Relaxed structures: Cs2LiRhF6

A uniaxial stress strained Cs2LiRhF6 along [11-20]. Positive strain is tensile. The atoms and the rest of the lattice relaxed, so that the only stress is the imposed one.

Cs2LiRhF6 (P-3m1), relaxed in PBEsol (Quantum ESPRESSO):
{"group": "P-3m1", "cell": {"a": 6.17, "c": 5.141}, "sites": [["Cs", "2d", "1/3", "2/3", 0.7552], ["F", "6i", 0.1442, 0.2884, 0.258], ["Li", "1a", 0, 0, 0], ["Rh", "1b", 0, 0, 0.5]]}

Cs2LiRhF6 (P-3m1), relaxed in r2SCAN (VASP):
{"group": "P-3m1", "cell": {"a": 6.21, "c": 5.123}, "sites": [["Cs", "2d", "1/3", "2/3", 0.763], ["F", "6i", 0.1438, 0.2877, 0.2555], ["Li", "1a", 0, 0, 0], ["Rh", "1b", 0, 0, 0.5]]}

Cs2LiRhF6 (P-3m1), -2% uniaxial strain along [11-20], relaxed in PBEsol (Quantum ESPRESSO):
{"group": "C2/m", "cell": {"a": 10.779, "b": 6.046, "c": 5.151, "beta": 90.32}, "sites": [["Cs", "4i", 0.1676, 0.5, 0.2443], ["F", "4i", 0.1429, 0, 0.2598], ["F", "8j", 0.0718, 0.2196, 0.7431], ["Li", "2a", 0, 0, 0], ["Rh", "2c", 0, 0, 0.5]]}

Cs2LiRhF6 (P-3m1), -2% uniaxial strain along [11-20], relaxed in r2SCAN (VASP):
{"group": "C2/m", "cell": {"a": 10.849, "b": 6.085, "c": 5.135, "beta": 90.15}, "sites": [["Cs", "4i", 0.1682, 0.5, 0.2367], ["F", "4i", 0.1425, 0, 0.2565], ["F", "8j", 0.0715, 0.2192, 0.7452], ["Li", "2a", 0, 0, 0], ["Rh", "2c", 0, 0, 0.5]]}

Cs2LiRhF6 (P-3m1), -1% uniaxial strain along [11-20], relaxed in PBEsol (Quantum ESPRESSO):
{"group": "C2/m", "cell": {"a": 10.732, "b": 6.108, "c": 5.146, "beta": 90.16}, "sites": [["Cs", "4i", 0.1671, 0.5, 0.2446], ["F", "4i", 0.1436, 0, 0.259], ["F", "8j", 0.072, 0.218, 0.7426], ["Li", "2a", 0, 0, 0], ["Rh", "2c", 0, 0, 0.5]]}

Cs2LiRhF6 (P-3m1), -1% uniaxial strain along [11-20], relaxed in r2SCAN (VASP):
{"group": "C2/m", "cell": {"a": 10.803, "b": 6.147, "c": 5.129, "beta": 90.08}, "sites": [["Cs", "4i", 0.1674, 0.5, 0.2369], ["F", "4i", 0.1432, 0, 0.2561], ["F", "8j", 0.0717, 0.2175, 0.7449], ["Li", "2a", 0, 0, 0], ["Rh", "2c", 0, 0, 0.5]]}

Cs2LiRhF6 (P-3m1), +1% uniaxial strain along [11-20], relaxed in PBEsol (Quantum ESPRESSO):
{"group": "C2/m", "cell": {"a": 10.643, "b": 6.232, "c": 5.137, "beta": 90.16}, "sites": [["Cs", "4i", 0.1663, 0.5, 0.7546], ["F", "4i", 0.1449, 0, 0.7428], ["F", "8j", 0.0722, 0.2147, 0.2586], ["Li", "2a", 0, 0, 0], ["Rh", "2c", 0, 0, 0.5]]}

Cs2LiRhF6 (P-3m1), +1% uniaxial strain along [11-20], relaxed in r2SCAN (VASP):
{"group": "C2/m", "cell": {"a": 10.714, "b": 6.271, "c": 5.118, "beta": 90.06}, "sites": [["Cs", "4i", 0.166, 0.5, 0.7627], ["F", "4i", 0.1445, 0, 0.7448], ["F", "8j", 0.0721, 0.2142, 0.2558], ["Li", "2a", 0, 0, 0], ["Rh", "2c", 0, 0, 0.5]]}

Cs2LiRhF6 (P-3m1), +2% uniaxial strain along [11-20], relaxed in PBEsol (Quantum ESPRESSO):
{"group": "C2/m", "cell": {"a": 10.601, "b": 6.293, "c": 5.133, "beta": 90.27}, "sites": [["Cs", "4i", 0.1659, 0.5, 0.7541], ["F", "4i", 0.1455, 0, 0.7435], ["F", "8j", 0.0723, 0.2132, 0.2591], ["Li", "2a", 0, 0, 0], ["Rh", "2c", 0, 0, 0.5]]}

Cs2LiRhF6 (P-3m1), +2% uniaxial strain along [11-20], relaxed in r2SCAN (VASP):
{"group": "C2/m", "cell": {"a": 10.67, "b": 6.333, "c": 5.114, "beta": 90.1}, "sites": [["Cs", "4i", 0.1654, 0.5, 0.7626], ["F", "4i", 0.1452, 0, 0.745], ["F", "8j", 0.0722, 0.2125, 0.2559], ["Li", "2a", 0, 0, 0], ["Rh", "2c", 0, 0, 0.5]]}

Cs2LiRhF6 (P-3m1), +2% uniaxial strain along [11-20], other dimensions held, relaxed in PBEsol (Quantum ESPRESSO):
{"group": "C2/m", "cell": {"a": 10.686, "b": 6.293, "c": 5.141, "beta": 90.0}, "sites": [["Cs", "4i", 0.1662, 0.5, 0.2471], ["F", "4i", 0.1444, 0, 0.2583], ["F", "8j", 0.0719, 0.2131, 0.7413], ["Li", "2a", 0, 0, 0], ["Rh", "2c", 0, 0, 0.5]]}

Cs2LiRhF6 (P-3m1), +2% uniaxial strain along [11-20], other dimensions held, relaxed in r2SCAN (VASP):
{"group": "C2/m", "cell": {"a": 10.754, "b": 6.333, "c": 5.124, "beta": 90.0}, "sites": [["Cs", "4i", 0.1659, 0.5, 0.2376], ["F", "4i", 0.1441, 0, 0.2557], ["F", "8j", 0.0718, 0.2124, 0.744], ["Li", "2a", 0, 0, 0], ["Rh", "2c", 0, 0, 0.5]]}
